Relaxed structures from a DFT study of an O vacancy near the interface of amorphous HfO2 on amorphous InGaZnO4

They can include metastable forms and reference structures, such as a clean host or a free molecule. Learned potentials proposed many of the starting structures, and made any amorphous part.

A periodic cell (Ga20Hf40In20O159Zn20, charge +2), relaxed in r2SCAN:
259
Lattice="11 0 0 0 11 0 0 0 26.3517" pbc="T T T"
O 7.901 1.003 0.059
O 6.099 8.358 0.09
In 1.763 9.279 0.244
O 4.441 5.675 0.442
O 5.218 0.053 0.471
Ga 0.907 4.324 0.722
O 3.485 8.237 0.678
In 9.546 2.151 0.882
O 10.397 5.567 0.878
Zn 5.279 1.989 1.005
O 0.249 7.931 1.124
O 7.654 9.744 1.53
Zn 7.034 7.501 1.593
O 7.226 5.416 1.692
In 4.884 9.546 1.837
O 0.786 10.272 1.847
In 1.922 1.029 1.903
In 9.733 9.549 1.858
O 0.813 2.843 1.997
O 1.883 5.361 1.986
Zn 7.305 0.562 2.082
O 3.701 2.145 2.196
Ga 9.039 5.495 2.244
In 3.684 6.584 2.205
O 8.83 7.44 2.319
O 6.653 2.393 2.382
Ga 0.703 6.766 2.493
O 9.294 0.83 2.623
O 9.26 3.643 2.648
O 5.413 7.724 2.773
O 3.244 10.44 2.825
Zn 2.98 3.757 2.905
Zn 6.212 4.195 2.855
O 2.039 7.812 3.159
O 5.885 10.833 3.423
O 4.551 4.872 3.471
O 10.503 5.92 3.646
Ga 1.658 9.613 3.566
Zn 4.279 0.933 3.707
Zn 8.16 2.46 3.848
In 0.148 3.842 3.781
O 10.377 9.287 3.922
O 1.262 0.633 4.068
In 9.178 7.605 4.532
In 10.222 0.392 4.552
O 2.038 4.018 4.606
O 7.725 5.978 4.574
In 5.881 7.145 4.723
Ga 6.856 10.371 4.888
O 3.792 6.837 4.971
O 7.331 8.645 5.022
O 6.834 3.271 5.076
O 8.19 0.692 5.216
O 10.259 2.655 5.202
O 3.793 1.734 5.391
O 2.139 9.465 5.421
In 3.7 4.817 5.543
Ga 7.333 4.803 5.944
In 2.064 0.636 6.056
Zn 5.473 2.187 6.069
Ga 3.078 8.047 6.104
O 5.998 0.11 6.38
O 5.692 5.569 6.391
O 0.005 10.736 6.423
O 9.98 7.528 6.485
Zn 0.468 8.794 6.733
O 4.779 8.536 6.79
Ga 10.736 3.101 6.926
Ga 7.749 1.034 7.057
O 1.89 7.426 7.334
O 8.411 4.936 7.448
O 0.147 4.791 7.53
Ga 4.836 10.221 7.517
O 1.084 1.946 7.565
O 3.35 4.436 7.593
Ga 9.843 6.138 7.627
O 9.261 2.195 7.706
O 6.501 2.312 7.735
Zn 5.635 7.035 7.685
O 3.101 10.767 7.76
O 8.437 10.64 8.042
Zn 1.844 5.659 8.106
In 10.429 0.389 8.3
O 7.21 7.37 8.707
O 0.597 9.531 8.765
In 7.989 3.425 8.938
Zn 2.218 2.323 9.046
Ga 4.582 4.434 9.015
O 5.659 10.487 9.142
O 4.604 6.332 9.226
In 7.498 9.306 9.273
Ga 2.314 10.041 9.336
O 10.22 6.78 9.401
Zn 5.597 1.446 9.531
O 4.069 2.749 9.623
O 6.29 4.472 9.937
O 3.615 8.916 10.016
O 2.107 5.89 10.122
Ga 10.777 8.493 10.071
O 10.235 0.902 10.243
O 2.278 0.583 10.303
O 7.331 1.908 10.276
Ga 3.391 7.146 10.449
In 6.404 6.614 10.535
O 9.18 9.221 10.63
O 9.071 3.971 10.711
O 1.4 2.961 10.766
Ga 9.646 5.717 10.819
O 6.437 8.822 11.117
Ga 4.906 9.968 11.097
O 1.118 8.727 11.288
In 8.565 0.657 11.36
Zn 0.747 1.107 11.39
Ga 1.653 4.643 11.438
O 5.09 0.807 11.456
O 8.186 6.472 11.626
In 3.416 1.999 11.685
Zn 6.827 3.343 11.658
O 4.625 6.765 11.871
O 0.014 5.358 11.986
O 3.288 4.085 12.198
In 8.471 8.413 12.522
In 9.762 3.289 12.67
O 4.152 9.536 12.75
O 10.554 1.342 12.934
O 7.868 2.137 12.886
Ga 4.428 5.269 12.926
Ga 1.08 8.254 13.022
O 8.223 10.45 12.99
O 6.136 4.498 13.125
O 2.31 1.124 13.254
O 1.996 6.636 13.376
O 10.355 7.676 13.442
Zn 5.408 8.329 13.442
O 0.659 3.762 13.78
Zn 7.543 5.87 13.859
O 7.096 7.689 13.863
O 9.147 4.777 13.995
Zn 3.196 10.468 14.087
Zn 9.785 10.868 14.054
Hf 0.141 5.755 14.169
Hf 6.937 1.19 14.527
Hf 1.04 1.964 14.606
O 1.836 8.896 14.621
O 5.085 2.175 14.721
O 4.287 5.545 14.745
Hf 3.003 7.155 15.224
O 4.648 8.322 15.29
O 0.209 0.108 15.383
Hf 5.655 4.064 15.377
O 8.357 0.129 15.459
O 10.178 2.48 15.63
O 7.439 2.828 15.565
O 1.579 5.759 15.727
O 5.724 10.911 15.704
O 7.088 5.392 15.946
O 10.111 5.961 15.944
O 2.303 2.562 15.994
O 2.968 10.941 15.957
Hf 9.063 4.196 16.134
Hf 4.354 1.343 16.534
Hf 9.602 0.893 16.748
Hf 5.856 9.069 16.742
Hf 1.328 9.762 16.719
O 7.59 8.174 16.902
O 4.741 3.556 17.013
O 2.402 7.879 17.081
O 10.806 8.23 17.114
Hf 0.585 6.363 17.407
O 0.024 4.154 17.459
Hf 1.904 3.353 17.792
O 5.15 7.403 17.797
O 8.479 4.63 17.946
Hf 6.943 6.194 17.947
O 10.674 10.63 17.86
O 5.813 1.354 18.009
Hf 9.129 8.759 18.165
O 9.266 1.989 18.348
O 3.378 2.013 18.382
O 2.321 10.226 18.357
O 8.183 10.552 18.38
O 5.179 9.838 18.547
O 2.163 5.24 18.569
O 0.933 2.112 18.98
Hf 3.59 8.422 18.991
Hf 5.247 3.099 19.095
O 5.944 4.984 19.081
Hf 9.981 3.73 19.249
O 8.219 7.195 19.174
O 10.619 6.026 19.259
Hf 6.319 0.223 19.749
Hf 9.759 0.404 19.738
O 1.654 7.792 19.679
Hf 2.572 0.722 19.807
O 10.015 9.068 19.97
O 6.866 2.388 20.148
O 4.608 1.188 20.432
Hf 1.418 5.831 20.401
O 8.694 4.673 20.482
O 4.25 7.392 20.583
O 3.088 9.831 20.625
O 0.61 0.132 20.693
O 9.724 2.187 20.814
O 4.29 3.822 20.772
O 0.468 4.092 20.771
O 8.134 0.078 20.88
Hf 9.273 6.553 20.912
Hf 0.8 9.085 21.091
O 2.348 2.005 21.441
O 6.018 9.842 21.448
Hf 7.593 3.459 21.69
Hf 4.604 5.665 21.724
O 0.151 7.016 21.725
O 7.971 7.762 21.834
Hf 0.451 2.278 21.881
O 6.54 5.187 22.11
O 2.511 5.87 22.066
Hf 4.186 2.292 22.342
Hf 4.22 9.2 22.286
Hf 7.942 9.707 22.39
O 2.114 8.639 22.618
O 10.118 9.515 22.575
O 8.964 5.561 22.838
O 4.056 0.176 22.855
O 6.205 2.4 22.875
O 5.094 7.333 23.086
O 4.166 4.25 23.243
O 8.725 2.866 23.282
O 0.628 0.81 23.454
O 0.443 3.392 23.54
Hf 7.273 6.663 23.521
Hf 1.539 6.941 23.52
O 8.538 0.059 24.004
O 7.282 8.692 24.092
O 3.313 2.079 24.314
Hf 9.711 4.374 24.367
Hf 10.427 10.402 24.381
O 4 9.222 24.519
O 6.148 0.267 24.562
Hf 7.329 1.961 24.593
O 0.088 5.995 24.604
O 2.969 6.319 24.737
O 5.917 5.77 24.843
Hf 4.153 0.203 24.893
O 0.635 8.591 24.898
Hf 1.235 2.028 25.012
Hf 4.046 4.298 25.223
O 8.5 6.288 25.241
Hf 4.623 7.38 25.328
O 5.611 3.016 25.732
O 8.28 3.55 25.659
Hf 7.3 9.983 25.779
O 10.818 0.778 25.926
O 10.785 3.312 25.931
Hf 10.159 7.241 25.885
O 9.322 9.215 25.906
O 2.299 3.657 26.027
O 2.406 0.35 26.116
Zn 6.927 4.843 26.229

A periodic cell (Ga20Hf40In20O159Zn20, charge +2), relaxed in r2SCAN:
259
Lattice="11 0 0 0 11 0 0 0 26.3517" pbc="T T T"
O 7.901 1.035 0.063
O 6.051 8.383 0.116
In 1.736 9.292 0.218
O 5.22 0.076 0.448
O 4.404 5.658 0.418
Ga 0.845 4.333 0.685
O 3.437 8.229 0.663
O 10.323 5.549 0.792
In 9.568 2.109 0.893
Zn 5.244 2.013 0.993
O 0.215 7.901 1.163
O 7.642 9.752 1.535
Zn 6.968 7.484 1.592
O 7.153 5.404 1.732
In 4.853 9.558 1.788
In 1.89 1.018 1.862
In 9.704 9.504 1.881
O 0.777 10.237 1.863
O 0.753 2.821 1.951
O 1.807 5.364 1.964
Zn 7.282 0.58 2.052
Ga 9 5.486 2.148
In 3.657 6.539 2.15
O 3.648 2.158 2.163
O 6.615 2.39 2.379
O 8.735 7.401 2.383
O 9.285 0.821 2.643
O 9.217 3.647 2.602
Ga 0.691 6.78 2.56
Zn 2.896 3.767 2.846
O 5.32 7.738 2.779
O 3.241 10.469 2.784
Zn 6.175 4.167 2.954
O 2.079 7.756 3.242
O 5.838 10.866 3.384
O 4.465 4.823 3.465
Ga 1.712 9.605 3.547
O 10.435 5.909 3.635
Zn 4.26 1.001 3.681
In 0.067 3.817 3.739
Zn 8.178 2.439 3.843
O 10.351 9.226 3.935
O 1.27 0.614 4.066
O 1.933 3.99 4.549
In 10.235 0.334 4.551
In 9.111 7.555 4.567
In 5.805 7.305 4.73
Ga 6.849 10.422 4.816
O 7.473 6.047 4.893
O 7.334 8.71 4.942
O 6.809 3.274 5.013
O 8.201 0.682 5.207
O 10.18 2.627 5.161
O 3.9 6.599 5.231
O 3.792 1.897 5.379
O 2.285 9.47 5.357
In 3.635 4.523 5.565
In 2.096 0.595 6.038
Zn 5.542 2.112 6.057
Ga 7.2 4.695 6.106
Ga 3.052 7.972 6.062
O 5.954 0.089 6.308
O 0.043 10.666 6.412
O 9.907 7.481 6.524
O 4.821 8.459 6.692
Zn 0.394 8.751 6.768
Ga 10.709 3.078 6.872
O 5.535 4.963 6.934
Ga 7.826 0.956 7.055
O 1.828 7.443 7.282
O 1.076 1.912 7.469
O 0.097 4.765 7.502
O 8.416 4.817 7.487
Ga 4.849 10.142 7.455
O 3.091 4.303 7.634
Zn 5.576 6.925 7.616
O 9.31 2.124 7.713
O 6.601 2.217 7.711
Ga 9.767 6.086 7.668
O 3.124 10.704 7.731
O 8.515 10.548 8.001
Zn 1.764 5.693 8.07
In 10.493 0.362 8.312
O 7.198 7.264 8.592
Zn 2.333 2.699 8.688
Ga 4.787 4.37 8.694
O 0.582 9.486 8.772
In 8.064 3.328 9.005
O 5.748 10.362 9.024
O 4.576 6.239 9.144
In 7.544 9.185 9.189
Ga 2.318 10 9.326
Zn 5.667 1.32 9.418
O 4.206 2.694 9.403
O 10.187 6.701 9.455
O 6.369 4.412 9.874
O 3.648 8.857 9.926
O 2.002 5.984 10.065
Ga 10.773 8.432 10.086
O 2.25 0.482 10.337
O 10.156 0.884 10.253
O 7.329 1.827 10.319
Ga 3.415 7.09 10.358
O 1.466 2.968 10.463
In 6.423 6.503 10.452
O 9.167 9.177 10.629
O 9.102 3.849 10.799
Ga 9.671 5.596 10.894
Ga 4.939 9.843 11.041
O 6.488 8.729 11.05
Zn 0.732 1.204 11.235
Ga 1.678 4.601 11.246
O 5.107 0.67 11.276
O 1.141 8.706 11.254
In 8.505 0.506 11.36
In 3.465 1.938 11.378
O 8.181 6.383 11.604
Zn 6.844 3.206 11.682
O 4.631 6.692 11.762
O 0.079 5.144 12.017
O 3.217 4.008 12.113
In 8.461 8.322 12.53
O 4.197 9.383 12.693
In 9.852 3.162 12.789
Ga 4.393 5.191 12.784
O 10.91 1.363 13.004
O 7.972 2.007 12.959
O 6.036 4.36 13.003
Ga 1.063 8.235 12.98
O 8.373 10.38 13.083
O 2.809 1.171 13.21
O 10.355 7.608 13.338
O 1.946 6.627 13.387
Zn 5.424 8.209 13.454
Zn 7.448 5.677 13.666
O 7.089 7.545 13.834
O 9.199 4.767 13.935
Zn 3.342 10.403 14.018
Zn 10.023 10.75 13.991
O 0.693 3.659 14.088
Hf 0.192 5.672 14.166
Hf 1.594 1.899 14.598
O 4.202 5.674 14.572
O 1.839 8.92 14.566
Hf 7.379 1.096 14.749
O 0.395 0.084 15.23
O 5.786 2.317 15.248
Hf 2.931 7.229 15.201
O 4.618 8.348 15.308
Hf 5.218 4.213 15.541
O 8.684 2.512 15.621
O 7 5.133 15.621
O 8.741 10.961 15.617
O 5.917 10.848 15.667
O 2.981 0.121 15.808
O 3.239 2.929 15.77
O 1.595 5.76 15.78
O 10.094 6.108 15.873
Hf 8.885 4.498 16.14
O 0.757 2.139 16.433
Hf 4.521 1.25 16.561
Hf 9.984 1.197 16.65
Hf 1.233 9.792 16.698
Hf 5.832 9.044 16.762
O 7.49 8.022 16.948
O 2.341 7.978 17.057
O 10.748 8.3 17.132
O 10.794 4.254 17.411
Hf 0.506 6.421 17.398
O 5.177 4.383 17.462
Hf 1.85 3.377 17.585
O 10.527 10.67 17.837
O 8.165 4.715 17.943
O 5.025 7.474 17.894
O 5.879 1.534 18.048
O 3.43 2.17 18.235
Hf 6.668 6.173 18.223
Hf 8.997 8.774 18.167
O 2.237 10.388 18.277
O 9.314 1.977 18.354
O 5.023 10.03 18.392
O 2.013 5.239 18.511
O 7.921 10.423 18.572
Hf 3.484 8.575 18.993
O 1.051 2.357 19.084
Hf 5.215 3.221 19.212
O 10.539 6.089 19.241
Hf 9.944 3.78 19.265
O 8.084 7.23 19.251
Hf 9.657 0.42 19.713
Hf 2.534 0.889 19.746
O 1.605 7.847 19.652
Hf 6.317 0.292 19.763
O 5.797 5.341 19.762
O 9.954 9.067 19.958
O 6.828 2.512 20.21
O 4.55 1.299 20.375
O 8.621 4.727 20.435
Hf 1.37 5.856 20.37
O 0.522 0.203 20.615
O 4.216 7.628 20.617
O 2.989 9.962 20.586
O 9.687 2.243 20.785
O 4.104 3.833 20.779
O 0.352 4.188 20.832
Hf 9.237 6.596 20.911
O 8.089 0.201 20.965
Hf 0.746 9.162 21.064
O 5.987 9.898 21.393
O 2.299 1.982 21.499
Hf 4.671 5.733 21.589
O 0.131 7.052 21.708
Hf 7.626 3.537 21.766
Hf 0.401 2.32 21.869
O 7.963 7.795 21.884
O 2.543 5.955 21.971
Hf 4.177 9.22 22.229
Hf 4.155 2.345 22.341
O 6.518 5.181 22.268
Hf 7.897 9.751 22.4
O 2.075 8.695 22.584
O 10.087 9.555 22.559
O 4.058 0.216 22.832
O 8.935 5.515 22.803
O 6.2 2.439 22.89
O 5.084 7.366 23.052
O 4.155 4.295 23.199
O 8.764 2.842 23.306
O 0.572 0.835 23.439
Hf 1.54 6.962 23.448
O 0.446 3.419 23.541
Hf 7.252 6.686 23.547
O 8.518 0.067 24.029
O 7.217 8.744 24.105
O 3.298 2.122 24.32
Hf 9.688 4.41 24.38
Hf 10.405 10.417 24.375
O 3.977 9.245 24.489
O 6.139 0.3 24.555
Hf 7.321 1.994 24.59
O 0.098 6.018 24.562
O 2.953 6.336 24.7
Hf 4.146 0.222 24.857
O 5.905 5.837 24.88
O 0.624 8.611 24.884
Hf 1.21 2.044 24.983
Hf 3.985 4.316 25.163
O 8.521 6.358 25.192
Hf 4.594 7.406 25.287
O 8.206 3.63 25.62
O 5.567 3.059 25.736
Hf 10.175 7.264 25.85
Hf 7.28 10.007 25.78
O 10.835 0.76 25.939
O 10.73 3.286 25.908
O 9.311 9.222 25.913
O 2.239 3.691 25.995
O 2.402 0.348 26.098
Zn 6.77 4.782 26.284

A periodic cell (Ga20Hf40In20O159Zn20, charge +2), relaxed in r2SCAN:
259
Lattice="11 0 0 0 11 0 0 0 26.3517" pbc="T T T"
O 7.941 1.029 0.022
O 6.104 8.365 0.085
In 1.771 9.289 0.243
O 5.261 0.081 0.429
O 4.467 5.646 0.428
Ga 0.869 4.347 0.699
O 3.479 8.221 0.666
O 10.339 5.547 0.812
In 9.582 2.131 0.89
Zn 5.281 2.02 0.999
O 0.234 7.911 1.184
O 7.646 9.767 1.515
Zn 6.992 7.464 1.587
O 7.176 5.395 1.746
In 4.927 9.566 1.779
In 1.916 1.048 1.854
In 9.724 9.541 1.882
O 0.821 10.248 1.87
Zn 7.323 0.6 2.039
O 0.772 2.841 1.958
O 1.834 5.388 1.977
O 3.681 2.195 2.155
Ga 9.023 5.489 2.17
In 3.688 6.543 2.156
O 6.66 2.409 2.358
O 8.757 7.407 2.365
O 9.323 0.817 2.62
O 9.242 3.65 2.625
Ga 0.717 6.807 2.589
O 3.303 10.516 2.698
O 5.349 7.749 2.771
Zn 2.948 3.785 2.893
Zn 6.19 4.173 2.993
O 2.107 7.79 3.256
O 5.884 10.891 3.382
O 4.488 4.875 3.502
Ga 1.835 9.649 3.537
O 10.455 5.92 3.643
Zn 4.306 1.02 3.664
In 0.097 3.833 3.752
Zn 8.215 2.441 3.865
O 10.306 9.252 3.922
O 1.319 0.618 4.053
In 10.291 0.319 4.551
O 1.964 3.994 4.572
In 9.109 7.581 4.561
In 5.794 7.349 4.742
Ga 6.913 10.461 4.804
O 7.445 6.071 4.883
O 7.336 8.736 4.932
O 6.802 3.289 4.986
O 8.268 0.716 5.214
O 10.238 2.597 5.156
O 3.894 6.662 5.277
O 2.576 9.595 5.277
O 3.834 1.902 5.362
In 3.601 4.607 5.644
In 2.179 0.617 6.022
Zn 5.555 2.147 6.083
Ga 7.16 4.712 6.084
Ga 3.076 8.063 6.106
O 6.044 0.132 6.309
O 0.169 10.585 6.398
O 9.879 7.495 6.5
O 4.865 8.498 6.736
Ga 10.767 3.123 6.848
O 5.512 4.984 6.966
Zn 0.318 8.702 6.995
Ga 7.851 0.977 7.078
O 0.131 4.833 7.338
O 1.845 7.527 7.309
O 8.393 4.796 7.43
O 1.127 1.935 7.456
Ga 4.962 10.187 7.461
Ga 9.727 6.08 7.634
Zn 5.604 6.947 7.627
O 9.376 2.17 7.748
O 6.635 2.253 7.719
O 3.055 4.367 7.718
O 3.252 10.792 7.733
O 8.608 10.559 7.961
In 10.578 0.45 8.196
Zn 1.685 5.777 8.161
O 7.181 7.346 8.63
Zn 2.336 2.702 8.807
Ga 4.734 4.433 8.755
O 0.752 9.657 8.93
In 8.067 3.392 8.993
O 5.809 10.438 9.048
O 4.566 6.33 9.17
In 7.58 9.268 9.206
O 10.079 6.65 9.314
Ga 2.497 10.246 9.345
Zn 5.704 1.374 9.518
O 4.229 2.768 9.517
O 6.359 4.473 9.917
O 1.986 6.146 10.122
O 2.274 0.827 10.223
O 3.593 9.019 10.204
O 10.312 0.515 10.276
O 7.46 1.828 10.292
O 1.213 3.242 10.379
Ga 3.436 7.182 10.416
In 6.387 6.579 10.467
Ga 10.842 9.664 10.541
O 9.08 9.303 10.75
O 9.028 4.016 10.82
Ga 9.617 5.796 10.805
O 6.451 8.735 11.078
Zn 0.715 1.525 11.192
Ga 1.568 4.772 11.294
Ga 4.985 9.892 11.289
O 5.074 0.741 11.36
In 8.651 0.723 11.622
In 3.479 2.019 11.573
Zn 6.852 3.329 11.599
O 8.131 6.536 11.674
O 4.614 6.726 11.815
O 0.997 9.455 11.865
O 10.992 5.509 12.014
O 3.175 4.104 12.072
In 8.236 8.598 12.491
O 10.579 1.49 12.754
In 9.707 3.367 12.77
O 7.849 2.244 12.944
Ga 4.339 5.256 12.867
O 4.371 9.556 13.004
O 7.598 10.576 13.006
O 6.053 4.467 13.066
O 2.433 1.206 13.252
Ga 0.879 8.455 13.318
O 1.873 6.832 13.444
Zn 7.471 5.784 13.48
O 0.717 3.832 13.744
O 10.16 7.802 13.726
Zn 5.604 8.525 13.941
O 9.121 4.899 14.017
O 7.282 7.643 14.048
Zn 3.231 10.57 14.143
Hf 0.223 5.729 14.166
Hf 6.976 1.022 14.503
Hf 1.038 1.957 14.5
O 5.109 2.1 14.731
O 4.239 5.546 14.688
O 1.866 8.977 14.803
Hf 5.66 4.015 15.33
Hf 3.036 7.201 15.278
Zn 8.924 7.585 15.329
O 10.129 2.603 15.428
O 7.437 2.828 15.547
O 8.325 0.069 15.57
O 0.371 0.298 15.613
O 4.716 8.266 15.598
O 5.723 10.835 15.744
O 1.581 5.789 15.751
O 2.249 2.599 15.948
O 7.034 5.381 15.964
O 10.062 6.046 15.954
Hf 8.943 4.202 16.086
O 3.018 10.925 16.062
Hf 9.674 0.979 16.532
Hf 4.386 1.327 16.548
Hf 1.296 9.804 16.728
O 7.75 8.043 16.777
O 4.777 3.551 17.006
O 10.753 8.253 17.086
Hf 6.008 9.228 17.054
O 2.407 7.838 17.16
O 10.981 4.173 17.415
Hf 0.616 6.4 17.444
Hf 1.821 3.304 17.751
O 8.435 4.636 17.94
O 10.26 10.566 17.936
O 5.821 1.366 18.03
Hf 6.887 6.137 17.992
O 5.301 7.525 18.019
O 9.228 2.01 18.234
Hf 9.068 8.763 18.277
O 3.333 2.024 18.38
O 7.478 10.053 18.38
O 2.089 10.226 18.445
O 2.15 5.189 18.551
O 4.865 9.999 18.583
O 0.821 1.988 18.909
Hf 3.552 8.442 19.029
Hf 5.202 3.081 19.104
Hf 9.911 3.815 19.201
O 5.887 4.981 19.176
O 10.622 6 19.245
O 8.152 7.151 19.177
Hf 9.89 0.636 19.676
O 1.654 7.742 19.697
Hf 6.315 0.228 19.765
Hf 2.555 0.719 19.824
O 10.034 8.709 20.042
O 6.85 2.38 20.17
O 4.564 1.23 20.438
Hf 1.439 5.787 20.405
O 8.676 4.752 20.474
O 4.261 7.469 20.647
O 8.271 0.005 20.691
O 0.559 0.117 20.712
O 0.486 4.062 20.706
O 3.027 9.835 20.659
O 9.674 2.318 20.805
O 4.231 3.831 20.772
Hf 9.296 6.65 20.899
Hf 0.802 9.054 21.111
O 2.295 2.007 21.445
O 6.048 9.924 21.465
Hf 7.617 3.493 21.676
Hf 4.638 5.671 21.687
O 0.201 6.954 21.764
O 7.948 7.8 21.828
Hf 0.418 2.353 21.918
O 6.552 5.206 22.123
O 2.549 5.86 22.054
Hf 4.178 2.314 22.323
Hf 4.223 9.2 22.291
Hf 7.981 9.745 22.351
O 2.128 8.625 22.642
O 10.152 9.492 22.582
O 4.045 0.193 22.845
O 8.978 5.607 22.836
O 6.21 2.43 22.859
O 5.107 7.355 23.098
O 4.194 4.269 23.223
O 8.75 2.902 23.275
O 0.6 0.853 23.456
O 0.472 3.461 23.543
Hf 7.289 6.696 23.525
Hf 1.554 6.912 23.505
O 8.57 0.092 23.955
O 7.315 8.742 24.072
O 3.316 2.118 24.31
Hf 9.682 4.44 24.392
Hf 10.435 10.415 24.383
O 6.172 0.299 24.531
O 4.03 9.243 24.514
Hf 7.335 2.007 24.575
O 0.116 6.007 24.633
O 2.992 6.295 24.733
O 5.944 5.799 24.849
Hf 4.175 0.231 24.873
O 0.65 8.601 24.916
Hf 1.237 2.043 25.009
Hf 4.018 4.297 25.191
O 8.526 6.353 25.224
Hf 4.633 7.381 25.303
O 8.233 3.619 25.634
O 5.601 3.032 25.717
Hf 7.308 10.01 25.758
O 10.862 0.763 25.947
O 10.757 3.297 25.904
Hf 10.181 7.272 25.889
O 9.337 9.248 25.914
O 2.271 3.682 26.019
O 2.426 0.363 26.092
Zn 6.813 4.8 26.291
